Relaxed structures from a DFT study of these cases:
- an O vacancy with added N near the interface of amorphous Al2O3 on amorphous InGaZn4O7
- an O vacancy near the interface of amorphous Al2O3 on amorphous InGaZn4O7

They can include metastable forms and reference structures, such as a clean host or a free molecule. Learned potentials proposed many of the starting structures, and made any amorphous part.

A periodic cell (Al52Ga11In11NO154Zn44, charge -1), relaxed in r2SCAN:
273
Lattice="11 0 0 0 11 0 0 0 25.5228" pbc="T T T"
Zn 3.562 4.398 0.045
Al 3.614 1.348 0.054
Zn 0.552 1.33 0.216
O 5.515 3.893 0.172
O 8.554 7.748 0.168
Al 10.678 4.58 0.35
Zn 2.242 6.962 0.368
Zn 10.51 7.903 0.448
Zn 5.077 8.626 0.368
Ga 6.64 0.496 0.514
O 7 9.726 0.576
In 7.552 5.81 0.662
O 3.196 8.833 0.787
Zn 8.615 2.291 1.443
O 2.982 5.603 1.445
O 5.994 7.194 1.424
O 3.951 1.862 1.714
O 10.422 1.549 1.846
O 6.864 1.356 2.126
O 7.758 3.973 2.072
O 10.848 4.473 2.14
O 0.854 7.605 2.105
In 7.737 8.448 2.118
In 5.696 3.193 2.282
Zn 4.449 6.524 2.395
Zn 1.343 5.708 2.592
O 8.665 6.589 2.558
Zn 2.358 8.896 2.635
Zn 10.737 10.889 2.828
O 9.531 9.367 2.949
O 1.677 10.675 3.024
Ga 3.042 0.948 3.068
Zn 0.326 2.78 3.172
O 4.863 4.88 3.328
Zn 10.476 7.695 3.563
O 3.785 7.91 3.639
In 8.93 4.822 3.653
O 6.933 9.572 3.653
O 2.155 2.435 3.807
O 4.394 10.985 3.846
Zn 6.293 0.622 3.861
O 5.494 2.521 4.387
O 1.947 5.468 4.454
Zn 5.266 8.934 4.485
Ga 8.63 10.016 4.594
O 10.191 3.362 4.71
In 3.419 3.844 4.677
O 10.275 0.157 4.807
Zn 5.728 5.751 4.845
O 0.897 8.36 4.886
O 9.947 6.287 5.041
Zn 2.592 7.314 5.101
O 7.663 0.441 5.349
O 7.554 5.022 5.291
Zn 0.973 10.293 5.323
O 6.324 7.378 5.614
Zn 4.295 0.512 5.727
In 0.372 4.825 5.755
O 8.911 8.621 5.757
Zn 9.434 1.576 5.925
Ga 8.103 6.864 5.945
O 4.641 4.661 6.102
O 2.445 0.233 6.201
In 6.451 3.234 6.198
O 5.087 9.766 6.232
O 1.836 3.58 6.647
In 10.704 7.932 6.651
O 3.27 7.751 6.849
Zn 6.663 10.822 6.933
O 5.397 1.467 7.046
Zn 1.551 1.654 7.04
O 8.197 2.455 7.155
Zn 5.388 8.192 7.33
O 0.574 6.155 7.444
O 0.755 9.52 7.432
Zn 2.831 9.608 7.459
O 10.729 1.495 7.589
O 8.761 6.938 7.751
Zn 4.707 5.17 7.965
O 6.257 4.061 8.208
Zn 2.325 6.84 8.23
O 6.779 9.606 8.428
Zn 9.717 2.871 8.539
Ga 1.973 3.842 8.508
Zn 4.266 1.192 8.605
O 5.602 6.778 8.612
Zn 0.083 10.859 8.657
Zn 6.998 2.391 8.843
O 2.596 2.144 8.892
Zn 7.306 5.633 8.911
Zn 10.256 5.719 8.981
O 3.865 10.313 8.956
O 3.103 5.159 9.064
O 8.808 4.469 9.335
In 8.355 8.533 9.257
O 0.416 4.005 9.435
O 9.568 10.165 9.704
O 2.358 7.779 9.855
O 5.703 1.388 9.965
O 8.593 2.037 10.06
Zn 5.721 10.205 10.095
O 10.43 7.19 10.232
O 1.217 0.001 10.254
O 7.544 7.054 10.478
Zn 5.497 7.155 10.542
In 2.895 9.645 10.77
Ga 8.612 0.388 10.851
In 2.172 1.739 10.996
Zn 3.467 5.26 11.038
Ga 8.467 3.648 11.127
Ga 1.07 7.316 11.056
O 6.646 3.878 11.294
O 4.797 8.84 11.265
O 7.269 10.277 11.291
Ga 5.414 2.468 11.434
Zn 0.454 4.407 11.411
O 3.73 3.264 11.52
Zn 10.841 10.066 11.451
O 9.633 4.942 11.829
Zn 9.042 6.983 11.76
O 3.456 0.38 11.929
O 1.677 5.822 12.029
N 4.888 6.021 12.131
O 1.213 8.853 12.055
O 9.837 0.513 12.196
O 0.793 2.697 12.224
Zn 6.665 5.417 12.637
O 9.447 8.703 12.636
O 8.441 2.651 12.891
Zn 4.731 7.779 13.035
Zn 7.736 9.552 13.021
O 5.649 1.606 13.121
Ga 10.205 2.074 13.204
Zn 4.392 4.456 13.377
Al 4.128 0.618 13.543
O 8.095 6.303 13.602
Zn 0.033 8.622 13.714
Zn 9.702 5.301 13.795
O 2.954 7.575 13.894
Ga 7.032 2.478 14.098
Al 1.964 6.12 14.061
O 6.377 8.309 14.107
Zn 1.776 2.576 14.158
O 2.688 4.456 14.213
O 0.199 6.696 14.245
O 6.216 4.172 14.283
O 4.272 9.956 14.31
O 10.479 3.731 14.393
O 0.234 1.29 14.453
O 7.233 10.616 14.592
O 3.202 1.478 14.661
Al 2.875 8.972 14.943
O 1.242 9.65 14.859
Al 7.598 7.321 14.99
Al 5.809 9.744 15.237
Al 0.391 0.031 15.575
O 7.768 1.901 15.734
Al 8.138 0.202 15.944
O 4.352 5.72 15.934
O 9.069 7.828 15.866
O 9.726 10.439 15.942
Al 5.891 4.75 16.032
O 1.828 6.05 15.999
Al 10.77 3.761 16.098
Al 3.061 4.356 16.098
Al 0.175 6.726 16.079
O 1.508 3.265 16.238
O 4.652 3.309 16.187
O 6.859 6.35 16.236
O 5.341 0.135 16.534
O 10.107 5.411 16.59
O 3.197 8.439 16.588
O 6.382 8.882 16.69
Al 4.812 1.776 16.997
O 7.388 4.139 16.986
Al 9.742 8.996 16.971
O 0.867 0.534 17.117
O 0.334 8.211 17.087
O 9.848 2.851 17.229
Al 3.463 6.489 17.335
Al 1.626 1.999 17.502
Al 7.936 2.513 17.507
Al 8.524 5.374 17.514
O 7.749 0.018 17.703
Al 6.411 7.445 17.783
Al 1.935 8.662 17.822
O 3.292 1.532 17.913
O 3.072 4.726 17.89
Al 6.085 10.24 17.955
O 6.149 2.279 18.176
O 4.999 6.551 18.394
O 7.765 6.593 18.577
O 2.416 7.196 18.613
O 9.478 9.438 18.675
O 2.22 10.034 18.846
O 1.096 2.944 18.903
O 8.775 1.906 19.094
Al 10.19 3.074 19.077
O 9.173 4.58 19.081
O 5.991 8.814 19.07
Al 8.936 0.147 19.227
Al 3.325 0.353 19.232
O 5.076 0.101 19.321
Al 2.496 4.18 19.434
Al 5.719 3.077 19.668
O 6.435 4.673 20.03
Al 5.181 5.926 20.038
O 3.922 3.103 20.085
O 1.138 5.29 20.061
Al 8.177 5.615 20.136
Al 10.004 8.502 20.062
O 0.729 8.408 20.161
O 10.675 0.252 20.27
Al 2.031 6.956 20.322
Al 1.184 10.145 20.417
O 9.337 6.989 20.464
O 3.567 5.582 20.628
Al 5.043 8.644 20.557
O 7.753 10.811 20.554
Al 6.093 0.337 20.828
O 2.449 0.428 20.788
O 10.532 3.028 20.93
O 3.313 8.339 20.977
O 5.89 2.059 21.118
O 5.848 7.145 21.173
Al 0.572 4.356 21.414
O 9.516 9.186 21.647
Al 10.74 1.433 21.664
O 5.312 9.979 21.663
Al 4.254 2.629 21.825
O 8.363 5.539 22.019
O 2.184 3.759 22.054
O 1.831 6.637 22.138
Al 9.024 7.289 22.184
Al 8.4 10.488 22.224
O 0.954 10.064 22.367
O 9.234 1.13 22.53
Al 3.282 5.331 22.497
Al 2.35 0.32 22.579
Al 2.972 8.068 22.745
O 3.961 1.151 22.772
O 4.71 4.074 22.809
O 1.063 1.615 22.938
O 6.839 0.322 23.018
O 10.785 4.806 22.961
O 7.627 7.93 23.001
Al 5.97 7.209 23.067
O 4.207 6.824 23.159
Al 8.951 4.577 23.337
O 10.431 7.486 23.275
O 7.548 3.372 23.403
Al 10.611 9.304 23.371
Al 5.072 10.571 23.383
O 3.26 9.846 23.492
Al 7.902 1.655 23.565
Al 0.817 6.353 23.657
Al 1.642 3.26 23.777
O 8.96 9.942 23.895
Al 6.032 4.211 23.996
O 2.278 5.092 24.094
O 5.752 8.861 24.093
O 6.529 5.874 24.204
O 1.937 7.863 24.226
Al 7.693 8.883 24.55
O 3.017 2.737 24.772
Al 2.116 9.567 25.011
O 5.042 0.413 25.091
O 0.391 3.157 25.114
O 9.07 4.734 25.123
O 0.291 9.531 25.089
O 8.021 1.474 25.293
O 0.339 6.147 25.431
O 2.17 0.318 25.509

A periodic cell (Al52Ga11In11NO154Zn44, charge -1), relaxed in r2SCAN:
273
Lattice="11 0 0 0 11 0 0 0 25.5228" pbc="T T T"
Zn 3.564 4.39 0.05
Al 3.618 1.343 0.052
Zn 0.547 1.321 0.196
O 5.514 3.88 0.176
O 8.559 7.749 0.173
Al 10.675 4.574 0.346
Zn 2.246 6.956 0.368
Zn 5.082 8.633 0.373
Ga 6.648 0.496 0.515
Zn 10.513 7.901 0.45
O 7.006 9.726 0.577
In 7.56 5.812 0.666
O 3.202 8.832 0.791
Zn 8.618 2.292 1.444
O 2.978 5.594 1.443
O 5.998 7.194 1.424
O 3.952 1.851 1.712
O 10.419 1.538 1.829
O 6.874 1.347 2.131
O 7.753 3.971 2.062
O 10.838 4.463 2.135
O 0.854 7.597 2.095
In 7.734 8.446 2.118
In 5.697 3.177 2.273
Zn 4.45 6.515 2.378
Zn 1.333 5.697 2.575
O 8.668 6.586 2.56
Zn 2.355 8.885 2.628
Zn 10.72 10.876 2.8
O 9.526 9.354 2.944
O 1.663 10.66 3.02
Ga 3.038 0.929 3.057
Zn 0.313 2.763 3.158
O 4.854 4.864 3.303
Zn 10.459 7.67 3.537
In 8.919 4.809 3.644
O 3.787 7.898 3.621
O 6.933 9.567 3.654
O 2.141 2.416 3.781
O 4.388 10.967 3.835
Zn 6.287 0.61 3.861
O 5.491 2.504 4.368
O 1.934 5.453 4.434
Zn 5.264 8.916 4.474
In 3.401 3.825 4.642
Ga 8.626 10.009 4.593
O 10.17 3.342 4.689
O 10.262 0.152 4.784
Zn 5.722 5.74 4.808
O 0.885 8.341 4.857
O 9.928 6.276 5.031
Zn 2.581 7.295 5.064
O 7.538 5.008 5.274
Zn 0.968 10.279 5.255
O 7.661 0.435 5.357
O 6.304 7.356 5.608
Zn 4.285 0.485 5.722
In 0.352 4.806 5.726
O 8.889 8.608 5.76
Zn 9.42 1.568 5.916
Ga 8.082 6.848 5.934
O 4.634 4.638 6.051
O 2.426 0.205 6.152
In 6.439 3.219 6.176
O 5.104 9.755 6.213
O 1.806 3.542 6.592
In 10.695 7.922 6.615
O 3.259 7.744 6.803
Zn 6.659 10.804 6.932
O 5.391 1.456 7.027
Zn 1.508 1.605 6.998
O 8.197 2.478 7.144
Zn 5.356 8.193 7.327
O 0.544 6.138 7.41
O 0.712 9.523 7.401
Zn 2.769 9.586 7.431
O 10.693 1.479 7.579
O 8.719 6.902 7.745
Zn 4.698 5.171 7.881
O 6.229 4.049 8.199
Zn 2.317 6.782 8.15
O 6.769 9.588 8.434
Ga 1.933 3.79 8.452
Zn 4.249 1.192 8.584
Zn 9.707 2.871 8.557
O 5.542 6.765 8.605
Zn 0.018 10.836 8.64
O 2.533 2.082 8.818
Zn 7.012 2.381 8.804
Zn 7.258 5.627 8.909
Zn 10.207 5.714 8.936
O 3.836 10.309 8.888
O 3.09 5.102 8.963
In 8.339 8.486 9.25
O 0.377 3.998 9.377
O 8.761 4.478 9.357
O 2.272 7.813 9.71
O 9.504 10.149 9.698
O 5.727 1.367 9.917
O 8.572 2.063 10.079
Zn 5.736 10.223 10.076
O 10.368 7.162 10.216
O 1.146 10.961 10.24
O 7.461 7.047 10.479
Zn 5.415 7.123 10.534
In 2.846 9.614 10.664
Ga 8.58 0.397 10.841
Zn 3.666 5.004 10.848
In 2.121 1.685 10.944
Ga 1.048 7.285 10.95
Ga 8.416 3.704 11.144
O 4.776 8.859 11.173
O 3.706 3.12 11.301
O 6.583 3.921 11.34
Ga 5.426 2.454 11.377
Zn 0.422 4.427 11.363
O 7.211 10.36 11.371
Zn 10.783 9.976 11.452
O 3.468 0.309 11.804
O 1.796 5.775 11.817
Zn 8.928 6.943 11.798
O 9.625 4.953 11.854
O 1.22 8.784 11.997
O 0.746 2.701 12.143
O 9.813 0.461 12.189
N 4.642 6.065 12.169
O 9.45 8.676 12.605
Zn 6.336 5.327 12.819
O 8.44 2.615 12.854
Zn 4.86 8.006 12.95
O 5.629 1.641 13.122
Ga 10.197 2.036 13.145
Zn 7.827 9.627 13.064
Al 2.997 5.987 13.231
Al 4.101 0.555 13.399
O 7.96 6.249 13.589
Zn 0.093 8.504 13.687
Zn 9.737 5.395 13.822
O 3.093 7.614 13.838
Ga 7.147 2.41 14.132
Zn 1.589 2.774 14.106
O 6.384 8.403 14.102
Zn 4.388 3.221 14.157
O 2.853 4.486 14.178
O 3.18 1.699 14.261
O 0.074 6.727 14.339
O 4.251 10.029 14.325
O 0.255 1.284 14.388
O 10.47 3.725 14.374
O 6.251 4.055 14.37
O 7.242 10.694 14.619
O 1.274 9.662 14.783
Al 2.874 8.941 14.936
Al 7.552 7.33 14.963
Al 5.798 9.824 15.259
Al 0.422 0.03 15.521
O 7.842 1.905 15.794
O 8.862 7.987 15.909
Al 8.175 0.195 16
O 4.389 5.716 16.004
O 9.776 10.483 15.983
Al 10.757 3.814 16.084
Al 2.957 4.53 16.119
Al 5.922 4.782 16.075
Al 0.357 6.68 16.069
O 1.514 3.318 16.202
O 4.641 3.255 16.168
O 6.837 6.377 16.238
O 1.927 6.034 16.308
O 5.351 0.211 16.549
O 10.132 5.462 16.591
O 3.189 8.489 16.589
O 6.221 8.902 16.707
O 0.995 0.577 17.012
O 7.421 4.178 17.004
Al 9.757 8.994 16.963
Al 4.87 1.812 17.133
O 0.345 8.207 17.056
O 9.888 2.895 17.24
Al 3.473 6.488 17.408
Al 1.66 2.057 17.483
Al 7.997 2.571 17.532
Al 8.569 5.417 17.524
O 7.739 10.966 17.731
Al 6.418 7.468 17.785
Al 1.935 8.676 17.822
O 3.309 1.571 17.95
O 3.193 4.67 17.964
Al 6.061 10.238 17.966
O 6.201 2.34 18.235
O 5.019 6.589 18.443
O 7.777 6.611 18.583
O 2.466 7.255 18.671
O 9.527 9.447 18.682
O 1.117 2.956 18.905
O 2.187 10.059 18.854
O 8.823 1.893 19.072
Al 10.228 3.088 19.085
O 9.182 4.583 19.091
O 6.033 8.839 19.113
Al 8.945 0.133 19.233
Al 3.305 0.366 19.247
O 5.067 0.13 19.313
Al 2.538 4.181 19.487
Al 5.746 3.103 19.737
O 3.95 3.086 20.142
O 6.455 4.695 20.068
O 1.159 5.301 20.069
Al 8.187 5.626 20.143
Al 5.194 5.939 20.069
Al 10.016 8.502 20.071
O 0.738 8.409 20.2
O 10.686 0.258 20.29
Al 2.035 6.975 20.35
Al 1.184 10.149 20.44
O 9.354 6.988 20.474
Al 5.056 8.644 20.577
O 7.767 10.827 20.567
O 3.587 5.573 20.66
Al 6.102 0.335 20.817
O 2.458 0.423 20.813
O 10.547 3.037 20.935
O 3.329 8.345 21.011
O 5.923 2.052 21.16
O 5.857 7.153 21.205
Al 0.577 4.375 21.421
Al 10.748 1.442 21.675
O 9.514 9.187 21.653
O 5.317 9.996 21.666
Al 4.281 2.612 21.866
O 8.366 5.548 22.027
O 2.179 3.769 22.063
O 1.84 6.636 22.156
Al 9.03 7.297 22.192
Al 8.409 10.495 22.237
O 0.957 10.068 22.391
O 9.241 1.14 22.541
Al 3.288 5.327 22.517
Al 2.354 0.315 22.602
O 3.969 1.142 22.802
O 4.715 4.068 22.835
Al 2.986 8.065 22.769
O 1.069 1.616 22.95
O 6.853 0.31 23.046
O 10.784 4.816 22.966
O 7.636 7.929 23.018
Al 5.977 7.209 23.088
O 4.214 6.816 23.189
Al 8.952 4.582 23.34
O 10.436 7.491 23.285
O 7.552 3.375 23.406
Al 10.619 9.307 23.386
Al 5.083 10.569 23.393
O 3.268 9.84 23.507
Al 7.906 1.658 23.571
Al 0.817 6.354 23.665
Al 1.642 3.261 23.781
O 8.973 9.946 23.906
Al 6.041 4.209 24.011
O 2.278 5.09 24.108
O 5.756 8.861 24.097
O 6.538 5.871 24.219
O 1.935 7.864 24.238
Al 7.703 8.889 24.556
O 3.015 2.734 24.775
Al 2.119 9.565 25.021
O 5.047 0.405 25.103
O 0.387 3.154 25.111
O 9.069 4.732 25.125
O 0.295 9.534 25.107
O 8.024 1.48 25.297
O 0.337 6.142 25.435
O 2.173 0.316 25.508

A periodic cell (Al52Ga11In11NO154Zn44, net moment 1 μB), relaxed in r2SCAN:
273
Lattice="11 0 0 0 11 0 0 0 25.5228" pbc="T T T"
O 2.183 0.311 0.013
Al 3.626 1.342 0.05
Zn 3.575 4.376 0.053
Zn 0.553 1.319 0.182
O 5.52 3.874 0.175
O 8.569 7.755 0.18
Al 10.681 4.576 0.343
Zn 2.288 6.922 0.32
Zn 10.527 7.9 0.441
Zn 5.09 8.636 0.375
Ga 6.656 0.497 0.512
O 7.011 9.728 0.585
In 7.569 5.82 0.662
O 3.207 8.818 0.787
Zn 8.627 2.3 1.428
O 2.989 5.589 1.445
O 6.008 7.198 1.429
O 3.963 1.857 1.71
O 10.427 1.541 1.825
O 6.887 1.347 2.13
O 7.759 3.974 2.058
O 10.842 4.466 2.133
O 0.847 7.602 2.099
In 7.738 8.451 2.126
In 5.711 3.175 2.27
Zn 4.461 6.513 2.375
Zn 1.335 5.707 2.557
O 8.675 6.592 2.567
Zn 2.355 8.87 2.607
Zn 10.7 10.885 2.79
Ga 3.049 0.929 3.042
O 9.526 9.354 2.976
O 1.665 10.655 3.043
Zn 0.319 2.771 3.153
O 4.869 4.861 3.303
Zn 10.464 7.663 3.528
In 8.923 4.81 3.637
O 3.792 7.896 3.617
O 6.942 9.562 3.679
O 2.146 2.407 3.782
O 4.395 10.963 3.829
Zn 6.31 0.598 3.852
O 5.493 2.486 4.375
O 1.931 5.456 4.429
Zn 5.249 8.937 4.469
In 3.403 3.832 4.619
Ga 8.643 10.002 4.623
O 10.177 3.356 4.688
O 10.283 0.153 4.799
Zn 5.734 5.747 4.808
O 0.915 8.366 4.85
O 9.922 6.307 5.04
Zn 2.598 7.287 5.059
Zn 1.053 10.317 5.134
O 7.545 5.004 5.272
O 7.665 0.423 5.379
O 6.327 7.362 5.61
Zn 4.304 0.528 5.7
In 0.348 4.821 5.722
O 8.899 8.634 5.839
Zn 9.424 1.558 5.927
Ga 8.109 6.847 5.937
O 4.632 4.637 6.039
O 2.445 0.213 6.159
In 6.448 3.222 6.162
O 5.049 9.752 6.229
O 1.782 3.53 6.594
In 10.748 7.976 6.597
O 3.276 7.715 6.806
Zn 6.64 10.775 6.929
O 5.402 1.449 7.047
Zn 1.48 1.592 6.984
O 8.206 2.489 7.141
Zn 5.368 8.152 7.296
O 0.529 6.16 7.403
Zn 2.849 9.592 7.391
O 0.799 9.472 7.512
O 10.685 1.458 7.609
O 8.664 6.854 7.769
Zn 4.675 5.146 7.872
O 6.217 4.039 8.188
Zn 2.289 6.806 8.152
Ga 1.911 3.774 8.443
O 6.744 9.558 8.435
Zn 4.241 1.198 8.588
Zn 9.691 2.861 8.567
O 5.527 6.736 8.603
Zn 0.025 10.814 8.655
O 2.527 2.077 8.844
Zn 6.994 2.363 8.776
O 3.062 5.097 8.947
Zn 7.259 5.613 8.859
Zn 10.186 5.718 8.906
O 3.868 10.296 8.937
In 8.335 8.469 9.229
O 0.359 4.005 9.368
O 8.751 4.472 9.374
O 9.479 10.145 9.702
O 2.329 7.736 9.779
O 5.706 1.404 9.932
O 8.528 2.064 10.09
Zn 5.692 10.21 10.059
O 10.354 7.162 10.2
O 1.131 10.963 10.281
O 7.45 7.044 10.491
Zn 5.444 7.123 10.495
In 2.803 9.598 10.661
Ga 8.525 0.386 10.821
Zn 3.54 5.042 10.829
In 2.131 1.684 10.961
Ga 1.017 7.28 10.955
Ga 8.392 3.723 11.142
O 4.741 8.765 11.213
O 3.693 3.178 11.341
Zn 0.381 4.404 11.342
Ga 5.416 2.503 11.377
O 6.554 3.992 11.371
O 7.15 10.343 11.358
Zn 10.751 9.989 11.47
O 3.508 0.292 11.769
O 1.766 5.76 11.837
Zn 8.93 6.947 11.789
O 9.611 4.969 11.861
O 1.193 8.777 11.999
O 0.718 2.684 12.126
O 9.724 0.442 12.206
N 4.61 6.026 12.179
O 9.436 8.674 12.611
Zn 6.395 5.372 12.845
O 8.425 2.654 12.853
Zn 4.851 8.103 13.012
O 5.625 1.665 13.116
Ga 10.169 2.024 13.131
Zn 7.835 9.659 13.06
Al 2.874 5.978 13.302
Al 4.117 0.553 13.376
O 7.979 6.262 13.604
Zn 0.061 8.504 13.7
Zn 9.764 5.396 13.825
O 3.116 7.616 13.822
Ga 7.138 2.438 14.135
Zn 1.558 2.753 14.116
O 6.396 8.405 14.109
O 3.157 1.68 14.214
Zn 4.37 3.201 14.164
O 2.831 4.462 14.186
O 0.142 6.707 14.319
O 4.266 10.014 14.297
O 0.233 1.259 14.36
O 10.484 3.715 14.372
O 6.224 4.084 14.358
O 7.238 10.704 14.616
O 1.269 9.658 14.763
Al 2.866 8.951 14.937
Al 7.565 7.342 14.98
Al 5.805 9.838 15.278
Al 0.413 0.023 15.511
O 7.835 1.918 15.783
O 8.912 7.962 15.89
Al 8.177 0.208 15.997
O 4.378 5.702 15.999
O 9.769 10.475 15.973
Al 10.758 3.806 16.088
Al 2.955 4.508 16.137
Al 5.922 4.794 16.079
Al 0.364 6.68 16.07
O 4.633 3.24 16.157
O 1.513 3.3 16.206
O 6.817 6.393 16.23
O 1.935 6.027 16.298
O 5.344 0.204 16.549
O 10.14 5.459 16.579
O 3.195 8.502 16.578
O 6.27 8.913 16.708
O 0.996 0.568 16.995
O 7.428 4.188 16.991
O 0.36 8.212 17.048
Al 9.766 8.992 16.965
Al 4.869 1.808 17.142
O 9.882 2.891 17.24
Al 3.477 6.467 17.418
Al 1.657 2.042 17.494
Al 7.993 2.575 17.536
Al 8.587 5.41 17.535
O 7.743 10.993 17.727
Al 6.42 7.469 17.79
Al 1.947 8.68 17.824
O 3.309 1.566 17.953
O 3.19 4.658 17.969
Al 6.075 10.245 17.979
O 6.201 2.353 18.228
O 5.027 6.572 18.436
O 7.787 6.613 18.573
O 2.475 7.253 18.665
O 9.523 9.45 18.676
O 1.114 2.949 18.907
O 2.201 10.064 18.852
O 8.819 1.903 19.081
Al 10.229 3.087 19.094
O 9.19 4.587 19.092
O 6.016 8.835 19.105
Al 8.953 0.142 19.238
O 5.085 0.144 19.317
Al 3.32 0.367 19.257
Al 2.542 4.175 19.5
Al 5.753 3.104 19.741
O 3.956 3.082 20.145
O 6.463 4.697 20.065
O 1.16 5.3 20.064
Al 8.19 5.63 20.146
Al 5.198 5.938 20.072
Al 10.017 8.507 20.068
O 0.74 8.412 20.183
O 10.69 0.262 20.283
Al 2.035 6.974 20.345
Al 1.189 10.15 20.437
O 9.353 6.993 20.471
Al 5.053 8.644 20.579
O 7.771 10.821 20.563
O 3.589 5.571 20.657
Al 6.112 0.34 20.838
O 2.461 0.427 20.813
O 10.55 3.04 20.94
O 3.325 8.345 21.005
O 5.935 2.06 21.164
O 5.858 7.155 21.203
Al 0.577 4.382 21.422
Al 10.753 1.442 21.676
O 9.522 9.189 21.652
O 5.313 9.995 21.666
Al 4.293 2.613 21.871
O 8.369 5.552 22.026
O 2.178 3.775 22.063
O 1.839 6.635 22.152
Al 9.032 7.301 22.192
Al 8.415 10.494 22.235
O 0.962 10.067 22.383
O 9.245 1.139 22.536
Al 3.291 5.331 22.518
Al 2.36 0.315 22.599
O 3.976 1.141 22.801
O 4.718 4.072 22.836
Al 2.982 8.07 22.764
O 6.854 0.315 23.03
O 1.075 1.614 22.953
O 10.786 4.823 22.967
O 7.638 7.932 23.019
Al 5.979 7.214 23.09
O 4.214 6.824 23.186
Al 8.955 4.585 23.339
O 10.435 7.496 23.288
O 7.557 3.379 23.405
Al 10.622 9.312 23.384
Al 5.085 10.567 23.394
O 3.268 9.844 23.51
Al 7.909 1.661 23.563
Al 0.812 6.356 23.659
Al 1.646 3.262 23.779
O 8.975 9.949 23.905
Al 6.046 4.212 24.011
O 2.288 5.094 24.111
O 5.762 8.866 24.1
O 6.538 5.875 24.222
O 1.931 7.87 24.23
Al 7.71 8.89 24.559
O 3.016 2.728 24.773
Al 2.123 9.565 25.023
O 5.055 0.405 25.103
O 0.39 3.154 25.108
O 9.074 4.737 25.124
O 0.299 9.544 25.105
O 8.027 1.481 25.29
O 0.349 6.143 25.435
